Relaxed structures: amorphous Al39La37Mg24 oxide

A learned potential made each cell by melting and quenching, and DFT then relaxed it at 0 K.

A cell of the glass, with its volume free (Al16La16Mg10O58), relaxed in r2SCAN+rVV10:
100
Lattice="11.1623 0 0 0 11.1623 0 0 0 11.1623" pbc="T T T"
La 0.758 0.275 0.28
Al 9.461 5.176 0.294
Mg 8.042 8.393 0.523
Mg 0.655 3.792 0.637
O 9.21 6.827 0.714
O 5.244 3.295 0.873
La 5.69 5.878 1.097
O 0.614 7.55 1.093
O 5.803 0.459 1.21
La 7.448 2.55 1.262
O 2.332 4.655 1.311
Mg 2.388 6.783 1.318
O 4.143 7.654 1.29
O 9.969 3.975 1.482
O 9.62 9.395 1.484
O 2.906 1.387 1.553
Al 10.232 7.785 1.861
O 0.496 2.086 2.076
O 6.954 7.606 2.085
Mg 4.712 1.621 2.194
O 9.07 1.464 2.564
La 5.675 9.479 2.634
Al 10.204 2.755 2.773
O 7.254 4.746 2.777
Mg 9.314 10.684 2.918
Al 1.94 1.728 2.962
Al 2.9 4.717 2.988
O 4.584 4.958 3.165
O 2.188 6.275 3.457
O 9.973 7.117 3.455
O 5.999 2.393 3.552
O 7.546 10.35 3.56
O 3.157 9.069 3.669
O 4.564 0.301 3.76
O 2.338 3.242 3.833
Al 5.958 4.125 3.797
La 7.739 6.739 4.149
O 1.878 0.574 4.305
O 10.379 3.402 4.368
Al 2.63 7.647 4.522
Al 3.235 10.584 4.502
O 10.389 10.321 4.673
La 0.079 5.624 4.755
Al 5.426 1.358 4.889
O 6.331 8.469 5.122
O 1.101 7.881 5.409
O 6.348 4.407 5.461
Al 2.568 2.875 5.584
Mg 0.216 0.696 5.748
O 9.118 5.579 5.723
O 4.145 2.159 5.785
O 3.787 7.28 5.822
La 8.115 10.345 5.751
La 8.46 3.227 5.882
Al 11.147 9.185 5.852
O 4.08 10.136 6.042
O 6.585 0.991 6.117
Al 4.959 8.537 6.219
O 2.703 4.453 6.3
O 9.603 1.279 6.535
O 1.476 1.992 6.665
O 9.727 8.603 6.786
O 0.839 10.331 6.941
O 0.436 5.684 7.203
La 4.857 4.023 7.333
La 3.127 0.176 7.813
La 9.561 6.426 7.847
La 2.46 6.702 7.77
O 5.677 8.195 7.841
Mg 6.188 1.146 8.122
O 7.12 2.811 8.123
O 7.14 5.484 8.167
O 8.053 10.626 8.195
La 0.908 3.662 8.257
O 9.511 3.867 8.274
O 2.839 8.874 8.291
O 4.4 2.102 8.577
La 9.355 1.265 8.828
Al 6.536 6.962 8.834
Mg 9.488 9.26 8.756
Mg 1.017 9.564 8.824
Mg 6.725 9.486 8.931
Al 7.881 4.101 8.973
O 2.969 4.495 9.019
O 7.999 7.927 9.245
O 11.036 7.953 9.236
O 5.374 10.898 9.282
O 10.637 10.676 9.628
O 5.384 6.652 10.066
O 2.291 10.711 10.055
O 2.264 7.026 10.336
La 3.987 8.679 10.347
O 7.594 1.197 10.448
O 0.952 2.413 10.369
O 10.999 5.308 10.509
La 3.51 2.894 10.649
Al 0.525 6.987 10.562
O 8.046 4.421 10.694
Al 6.332 0.02 10.809
O 6.586 9.454 10.998

A cell of the glass, with its volume free (Al17La15Mg10O58), relaxed in r2SCAN+rVV10:
100
Lattice="11.0543 0 0 0 11.0543 0 0 0 11.0543" pbc="T T T"
La 4.228 5.735 0.034
O 10.879 3.091 0.183
La 8.939 4.829 0.269
O 10.657 10.248 0.299
O 8.55 7.431 0.445
Mg 9.196 0.543 0.486
Al 4.789 2.248 0.494
Mg 1.181 4.523 0.59
O 7.348 10.887 0.562
Al 5.656 10.462 0.915
O 10.964 5.923 1.045
O 5.89 6.96 1.103
O 5.332 3.716 1.248
O 2.427 10.296 1.28
O 4.731 0.834 1.605
O 2.769 5.024 1.641
O 0.924 8.294 1.748
Mg 2.928 8.446 1.741
Al 11.021 2.347 1.794
Al 0.596 10.146 1.805
O 1.001 0.941 2.116
O 9.482 1.575 2.105
Al 2.851 0.693 2.239
O 7.986 4.527 2.231
La 8.309 8.993 2.37
O 5.854 9.526 2.361
Al 0.227 6.842 2.511
Al 6.332 4.06 2.628
O 0.724 3.627 2.745
Al 2.487 3.912 2.941
Mg 5.543 7.381 2.991
O 3.103 2.27 3.096
O 9.727 7.266 3.247
O 10.555 9.96 3.229
O 3.703 7.879 3.451
O 5.81 5.416 3.641
La 5.781 0.634 3.84
O 6.439 2.808 3.885
O 3.036 10.985 3.909
O 1.109 6.503 3.998
O 7.137 7.878 4.101
La 9.931 0.853 4.339
La 8.234 5.696 4.306
O 7.789 10.527 4.506
O 2.832 4.427 4.568
Mg 3.041 6.442 4.608
Al 2.809 1.525 4.723
Mg 3.599 9.294 4.806
O 9.678 3.2 5.129
La 10.981 8.372 5.202
Al 6.908 9.135 5.338
La 0.53 4.517 5.363
O 4.319 1.696 5.549
La 5.175 4.07 5.637
O 5.327 9.943 5.57
O 1.369 1.855 5.683
O 10.007 6.334 6.021
O 2.186 8.632 6.03
O 4.331 6.18 6.089
O 10.263 10.464 6.138
O 7.455 4.797 6.386
O 7.392 8.307 6.803
La 8.377 2.717 6.941
O 1.892 5.639 7.263
Al 1.336 2 7.447
O 6.206 2.563 7.405
La 4.942 0.586 7.498
Al 3.615 5.984 7.642
O 0.376 3.489 7.84
Al 2.352 8.669 7.772
La 8.607 6.209 7.878
O 2.936 1.846 8.14
O 7.071 10.704 8.276
Al 7.227 8.974 8.407
O 3.425 9.935 8.441
La 9.943 10.434 8.352
O 3.521 7.5 8.5
O 4.478 4.709 8.606
Al 0.921 5.05 8.591
O 0.482 1.056 8.659
O 0.872 8.988 8.692
O 8.656 3.797 8.917
Mg 6.342 3.864 9.027
O 8.823 8.447 9.011
O 10.592 5.923 9.206
Mg 3.272 3.295 9.336
Mg 10.322 2.571 9.426
O 6.096 8.201 9.548
O 8.995 1.159 9.692
Al 4.321 8.749 9.687
Mg 7.093 0.788 9.874
O 2.025 4.718 9.904
O 6.99 5.606 9.974
La 2.243 0.154 10.08
O 5.753 2.2 10.071
O 4.771 10.326 10.477
La 10.816 7.865 10.557
Al 6.948 7.179 10.801
O 3.11 2.195 11.008
O 3.463 7.93 11.024

A cell of the glass, with its volume free (Al16La16Mg10O58), relaxed in r2SCAN+rVV10:
100
Lattice="11.2165 0 0 0 11.2165 0 0 0 11.2165" pbc="T T T"
La 8.882 1.743 0.01
La 4.954 4.713 0.048
Al 0.534 7.907 0.072
O 4.253 0.085 0.345
O 0.099 1.164 0.321
Mg 3.727 9.111 0.285
O 2.389 4.137 0.431
Al 6.686 8.293 0.449
O 10.201 4.03 0.475
O 0.166 9.502 0.783
O 5.093 7.64 0.87
O 6.609 1.712 1.065
O 0.405 6.473 1.107
O 8.093 7.334 1.072
O 6.781 9.786 1.357
O 6.873 4.756 1.702
Al 3.373 0.227 1.889
O 2.298 1.598 1.924
O 4.726 3.286 2.148
O 2.827 9.784 2.053
Al 6.718 3.037 2.185
Al 9.862 3.905 2.155
La 8.986 9.69 2.211
Al 7.781 6.123 2.294
Mg 0.306 1.332 2.401
O 8.512 2.886 2.447
O 9.699 0.479 2.482
Mg 0.966 9.574 2.611
Al 10.938 6.566 2.69
La 2.405 4.166 2.765
O 9.445 5.558 2.781
Mg 4.891 7.41 2.821
O 0.091 3.359 2.971
Mg 5.904 10.4 2.972
O 10.785 8.253 3.118
O 4.442 0.512 3.297
O 3.789 5.984 3.538
O 6.711 6.73 3.547
Al 4.633 2.239 3.581
O 0.913 11.124 3.828
O 6.348 2.476 3.897
O 4.917 8.984 4.03
O 0.649 5.959 4.065
O 7.547 10.337 4.069
La 8.407 1.375 4.528
O 3.733 3.303 4.644
La 5.942 4.771 4.82
Mg 11.043 7.679 4.998
La 3.038 10.27 4.962
O 10.585 2.032 5.274
La 10.501 4.303 5.306
O 9.08 7.511 5.347
O 1.601 8.443 5.34
La 6.854 8.419 5.293
Al 0.549 0.76 5.357
O 8.195 3.957 5.556
La 2.864 6.531 5.576
O 2.185 1.24 5.853
O 5.269 6.441 6.223
Mg 2.945 2.985 6.477
O 1.658 4.617 6.603
O 0.237 10.891 6.693
O 7.783 1.185 6.795
O 10.96 6.584 6.918
Al 9.279 7.188 7.055
O 5.005 3.059 7.268
O 5.842 9.267 7.279
O 2.93 10.038 7.292
Mg 1.83 0.471 7.733
La 7.409 3.282 7.77
O 8.248 6.045 7.846
O 9.2 8.786 7.819
Al 0.962 5.646 7.894
La 0.593 9.025 7.879
O 2.091 7.032 8.068
Al 4.428 9.904 8.165
La 7.533 10.776 8.252
O 2.678 2.089 8.403
Al 4.44 1.989 8.521
La 6.023 6.884 8.524
O 4.935 0.3 8.578
O 0.293 4.98 9.311
O 8.929 3.199 9.381
O 4.197 8.72 9.44
Al 3.088 7.325 9.487
O 1.134 10.831 9.478
O 4.126 5.964 9.551
Mg 9.083 8.762 9.803
O 7.056 1.012 9.887
O 6.742 5.051 9.855
O 10.662 7.721 9.955
O 7.186 8.429 9.985
La 9.071 5.382 10.077
O 4.683 2.473 10.229
O 9.467 10.613 10.334
La 2.17 1.998 10.735
Al 11.171 10.804 10.774
Al 5.632 1.113 10.948
O 2.207 7.909 10.857
Mg 0.7 4.906 11.156

A cell of the glass, with its volume free (Al17La15Mg10O58), relaxed in r2SCAN+rVV10:
100
Lattice="11.0846 0 0 0 11.0846 0 0 0 11.0846" pbc="T T T"
O 3.615 3.94 0.075
O 0.884 3.402 0.305
Al 7.646 6.909 0.442
O 0.282 6.133 0.505
Mg 10.32 7.98 0.548
Al 0.845 10.385 0.543
La 5.348 10.4 0.488
O 1.343 8.641 0.695
O 7.657 10.661 0.775
O 7.281 5.244 0.872
O 10.241 10.152 0.872
La 4.786 5.638 1.06
Al 0.248 4.629 1.41
O 4.756 1.247 1.589
O 8.576 7.897 1.596
O 3.901 9.043 1.609
La 2.78 2.481 1.665
O 1.725 0.244 1.763
O 7.47 2.599 1.794
Al 2.419 8.316 2.029
Al 8.003 9.503 2.071
La 9.446 1.344 2.186
O 9.981 4.18 2.425
Al 5.915 2.168 2.467
O 3.131 6.793 2.638
O 6.324 9.327 2.611
O 1.558 4.373 2.659
O 5.025 3.673 2.814
Mg 4.923 8.015 2.907
La 7.758 4.691 3.126
O 6.196 6.496 3.222
O 1.655 9.091 3.496
O 8.601 10.418 3.458
Al 1.669 10.928 3.502
Al 2.297 5.611 3.637
O 0.142 0.591 3.927
O 6.288 1.482 4.081
Mg 10.741 4.711 4.258
O 0.841 6.375 4.305
O 9.097 2.299 4.515
O 2.861 0.51 4.59
La 6.279 10.119 4.73
Al 1.07 8.025 4.822
Mg 9.989 10.39 4.763
O 9.072 5.542 4.903
Al 6.216 6.997 4.943
O 4.855 8.122 4.851
O 3.093 4.948 4.993
Al 7.598 1.83 5.227
La 4.796 3.46 5.335
O 10.602 8.658 5.336
Mg 10.839 1.874 5.43
Mg 9.24 7.31 5.669
O 7.435 8.071 5.721
O 0.188 3.727 5.918
O 6.098 5.546 5.855
O 6.959 3.086 6.2
Al 3.309 0.36 6.285
O 7.686 0.366 6.259
O 2 8.002 6.308
O 10.448 0.164 6.514
O 4.602 10.246 6.535
Mg 3.928 8.382 6.566
O 4.181 1.767 6.889
La 8.722 4.394 7.036
La 1.8 5.156 6.977
Al 9.028 0.516 7.44
O 4.182 4.585 7.541
Al 5.542 5.654 7.528
O 2.08 10.987 7.476
O 9.669 6.964 7.592
La 0.323 9.198 7.671
O 5.018 7.299 7.853
O 9.171 2.162 7.974
La 5.987 0.339 8.188
O 6.967 5.361 8.509
La 7.442 7.935 8.517
O 8.705 10.379 8.66
O 1.896 3.622 8.763
O 1.108 6.276 8.984
La 4.092 2.872 9.103
O 9.918 4.602 9.194
Al 2.568 10.679 9.15
Al 10.321 6.408 9.254
O 2.654 8.904 9.256
O 5.83 9.496 9.32
La 0.071 2.383 9.358
O 6.317 2.175 9.571
O 3.93 0.502 9.697
Mg 4.458 7.909 9.666
O 11.003 8.22 9.734
O 1.089 0.035 10.041
O 8.826 6.998 10.223
Al 1.649 7.638 10.169
Mg 1.927 4.95 10.34
La 7.925 3.477 10.429
Mg 9.041 10.891 10.545
O 3.128 6.678 10.661
O 9.488 1.725 10.902
O 6.042 7.402 10.959

A cell of the glass, with its volume free (Al16La16Mg10O58), relaxed in r2SCAN+rVV10:
100
Lattice="11.0752 0 0 0 11.0752 0 0 0 11.0752" pbc="T T T"
O 2.461 8.463 0.028
Al 2.099 6.756 0.136
O 5.789 2.618 0.171
La 8.052 3.748 0.274
O 6.581 6.022 0.32
O 3.683 6.08 0.5
O 0.82 2.671 0.739
La 4.892 8.185 0.757
La 10.11 0.593 0.956
O 8.519 8.095 1.036
O 4.533 10.778 0.978
O 1.119 5.846 1.267
O 3.302 3.483 1.611
Al 7.521 6.736 1.597
La 2.302 10.262 1.571
O 0.392 9.061 2.109
O 8.115 11.028 2.064
La 4.947 1.847 2.205
Al 1.785 2.758 2.227
O 8.462 5.567 2.426
O 8.567 2.653 2.625
La 10.579 6.841 2.592
O 6.486 7.749 2.573
O 3.639 7.926 2.788
Mg 7.924 9.24 2.762
La 3.382 5.36 2.942
O 0.083 0.579 3.092
O 2.713 1.31 3.076
Al 7.885 1.15 3.308
O 1.102 3.786 3.517
Mg 7.665 4.172 3.464
O 5.636 4.317 3.572
Al 0.051 9.961 3.668
O 6.277 1.472 3.897
O 9.687 8.851 3.893
O 1.957 9.808 4.133
O 1.499 6.815 4.206
Al 2.684 8.157 4.218
O 7.088 9.787 4.509
Al 2.64 0.353 4.585
La 10.541 2.267 4.68
O 8.673 0.968 4.862
O 10.396 5.566 4.902
La 6.111 7.763 5.038
Al 1.11 5.021 5.201
Mg 8.9 10.123 5.249
O 2.926 4.639 5.263
Al 5.854 4.339 5.351
O 7.704 4.44 5.425
O 10.844 10.36 5.511
O 3.998 0.039 5.652
O 1.605 1.175 5.735
O 3.615 7.987 5.693
La 6.35 0.402 6.029
Al 8.951 5.578 5.968
O 5.364 5.832 6.046
O 8.428 7.244 6.016
La 11.015 7.858 6.167
O 0.586 3.628 6.333
O 5.481 2.988 6.413
Mg 3.518 6.11 6.541
O 1.4 6.123 6.84
Al 0.812 11.039 6.759
La 3.127 2.817 6.893
Mg 3.546 9.567 6.876
O 8.443 10.218 7.094
O 6.175 8.814 7.167
O 1.621 9.552 7.237
O 9.134 2.711 7.392
O 9.701 5.326 7.572
Mg 8.187 8.384 7.58
Mg 7.13 3.24 7.69
Al 10.494 3.744 7.681
O 3.258 4.875 8.223
O 10.309 8.098 8.244
O 0.387 0.73 8.269
O 6.686 1.359 8.309
Al 1.583 5.345 8.413
La 8.985 0.69 8.615
O 4.189 9.874 8.706
Al 5.556 8.786 8.773
O 0.654 3.869 9.008
O 6.72 4.583 9.121
Mg 9.836 6.419 9.212
O 3.301 2.185 9.281
O 5.243 7.18 9.385
O 8.051 7.406 9.366
La 0.839 9.333 9.475
Al 6.714 6.255 9.631
O 1.187 6.432 9.721
La 5.11 0.648 9.896
Mg 1.363 1.814 9.857
O 6.598 9.485 10.117
La 4.391 4.247 10.284
O 9.534 9.974 10.278
O 9.225 2.051 10.542
Al 8.234 8.837 10.531
O 9.644 5.241 10.746
O 1.187 0.094 10.881
Mg 0.295 4.454 11.056

A cell of the glass, with its volume free (Al16La16Mg10O58), relaxed in r2SCAN+rVV10:
100
Lattice="11.1135 0 0 0 11.1135 0 0 0 11.1135" pbc="T T T"
O 9.066 1.506 0.122
O 2.656 6.494 0.134
Al 5.579 1.775 0.156
O 6.366 6.422 0.159
La 6.347 8.855 0.311
O 3.895 1.834 0.403
Al 7.939 2.763 0.541
La 2.61 3.857 0.468
O 0.219 2.824 0.605
Mg 0.829 7.023 0.663
O 8.421 4.35 0.872
Mg 10.252 9.515 1.096
Mg 10.311 4.821 1.327
O 9.7 7.094 1.361
O 0.459 0.07 1.538
La 2.892 10.961 1.478
O 6.694 2.011 1.569
O 4.428 9.012 1.699
Al 0.399 1.76 2.007
O 4.155 4.517 2.065
O 1.039 5.383 2.261
La 3.503 6.727 2.259
O 1.497 8.245 2.413
La 7.47 5.903 2.455
O 1.981 2.293 2.635
Mg 6.6 0.521 2.743
O 7.099 9.738 2.676
O 4.669 0.604 2.957
O 9.904 9.54 3.019
O 9.586 4.899 3.346
O 10.474 1.991 3.427
O 5.642 7.013 3.356
Mg 5.446 8.895 3.37
La 10.649 7.119 3.508
La 4.738 2.986 3.655
Al 8.385 9.283 3.774
O 6.622 4.376 4.019
Al 2.051 8.807 3.989
O 2.521 10.487 4.031
La 1.103 3.953 4.202
Al 4.086 0.006 4.497
O 6.917 1.353 4.5
La 8.559 3.192 4.545
O 8.387 7.682 4.499
La 10.986 11.026 4.496
O 3.142 7.646 4.665
O 5.398 10.001 4.946
O 0.649 8.855 5.056
O 3.268 4.216 5.159
O 8.433 10.328 5.182
Al 6.803 10.995 5.428
O 0.351 6.043 5.472
La 4.903 6.128 5.477
O 4.136 1.295 5.65
O 10.559 3.562 6.079
Al 8.103 7.499 6.287
O 8.585 5.742 6.42
Al 10.324 5.241 6.532
O 6.374 7.569 6.582
O 10.39 0.45 6.734
La 1.448 7.64 6.871
O 8.088 3.166 7.002
Al 3.45 0.633 7.135
O 5.739 4.406 7.055
O 6.727 10.787 7.146
O 1.825 1.226 7.165
Mg 5.535 9.191 7.309
Mg 8.802 10.375 7.286
Al 7.427 4.764 7.406
O 3.314 6.358 7.425
O 3.783 10.072 7.448
Mg 9.763 2.266 7.499
O 8.971 8.393 7.536
La 3.466 3.779 7.678
Al 0.61 0.218 7.849
La 6.581 1.811 8.133
O 10.879 5.84 8.087
O 0.929 9.615 8.164
O 4.293 1.455 8.465
O 8.625 0.818 8.591
O 7.614 5.368 9.042
O 10.451 3.108 9.119
O 1.917 4.183 9.271
Al 0.238 4.623 9.299
O 5.398 8.866 9.338
Mg 4.334 10.618 9.386
La 4.029 6.925 9.538
O 0.298 0.469 9.65
O 4.705 4.752 9.749
La 9.346 7.219 9.851
Al 1.092 9.905 9.915
Mg 8.197 0.046 10.28
Al 6.403 4.917 10.254
Al 10.583 1.895 10.381
O 6.616 3.051 10.413
O 2.742 10.118 10.407
O 6.131 0.264 10.503
O 10.95 5.592 10.699
O 0.218 8.647 10.744
O 8.594 9.394 10.931
